Relaxed crystal structures

CdSi5As2 (P-4m2), relaxed in r2SCAN+rVV10:
{"group": "P-4m2", "cell": {"a": 3.886, "c": 11.57}, "sites": [["Cd", "1a", 0, 0, 0], ["As", "2g", 0, 0.5, 0.1492], ["Si", "2f", 0.5, 0.5, 0.2685], ["Si", "2g", 0, 0.5, 0.6164], ["Si", "1d", 0, 0, 0.5]]}

CdSi7As2 (I-4m2), relaxed in r2SCAN+rVV10:
{"group": "I-4m2", "cell": {"a": 3.877, "c": 28.547}, "sites": [["Cd", "2a", 0, 0, 0], ["As", "4f", 0, 0.5, 0.0606], ["Si", "4e", 0, 0, 0.609], ["Si", "4f", 0, 0.5, 0.6557], ["Si", "4e", 0, 0, 0.2029], ["Si", "2c", 0, 0.5, 0.25]]}

CdBe4Se5 (I-4m2), relaxed in r2SCAN+rVV10:
{"group": "I-4m2", "cell": {"a": 3.735, "c": 27.373}, "sites": [["Cd", "2a", 0, 0, 0], ["Se", "4f", 0, 0.5, 0.0661], ["Be", "4e", 0, 0, 0.6112], ["Se", "4f", 0, 0.5, 0.6576], ["Be", "4e", 0, 0, 0.2038], ["Se", "2c", 0, 0.5, 0.25]]}

CdBe4Te5 (Pma2), no spin, relaxed in r2SCAN+rVV10:
{"group": "Pma2", "cell": {"a": 8.148, "b": 4.083, "c": 29.62}, "sites": [["Te", "2c", 0.25, 0.087, 0], ["Cd", "2c", 0.25, 0.5922, 0.0633], ["Cd", "2a", 0, 0, 0.9377], ["Te", "2b", 0, 0.5, 0.1261], ["Te", "2b", 0, 0.5, 0.8738], ["Be", "2c", 0.25, 0.4971, 0.8279], ["Be", "2a", 0, 0, 0.1722], ["Te", "2c", 0.25, -0.0045, 0.2192], ["Te", "2c", 0.25, -0.0021, 0.7809], ["Be", "2c", 0.25, 0.4969, 0.266], ["Be", "2a", 0, 0, 0.734], ["Te", "2b", 0, 0.5, 0.3128], ["Te", "2b", 0, 0.5, 0.6873], ["Be", "2c", 0.25, 0.5002, 0.6404], ["Be", "2a", 0, 0, 0.3596], ["Te", "2c", 0.25, 0.0003, 0.4064], ["Te", "2c", 0.25, 0.0001, 0.5937], ["Be", "2c", 0.25, 0.5002, 0.4532], ["Be", "2a", 0, 0, 0.5468], ["Te", "2b", 0, 0.5, 0.5]]}

Cd3Be11Te14 (P-4m2), relaxed in r2SCAN+rVV10:
{"group": "P-4m2", "cell": {"a": 4.093, "c": 41.546}, "sites": [["Cd", "1a", 0, 0, 0], ["Te", "2g", 0, 0.5, 0.0452], ["Be", "2f", 0.5, 0.5, 0.078], ["Te", "2g", 0, 0.5, 0.8893], ["Cd", "2e", 0, 0, 0.156], ["Te", "2g", 0, 0.5, 0.2012], ["Be", "2f", 0.5, 0.5, 0.2337], ["Te", "2g", 0, 0.5, 0.7328], ["Be", "2e", 0, 0, 0.3005], ["Te", "2g", 0, 0.5, 0.3337], ["Be", "2f", 0.5, 0.5, 0.367], ["Te", "2g", 0, 0.5, 0.5998], ["Be", "2e", 0, 0, 0.4335], ["Te", "2g", 0, 0.5, 0.4667], ["Be", "1c", 0.5, 0.5, 0.5]]}
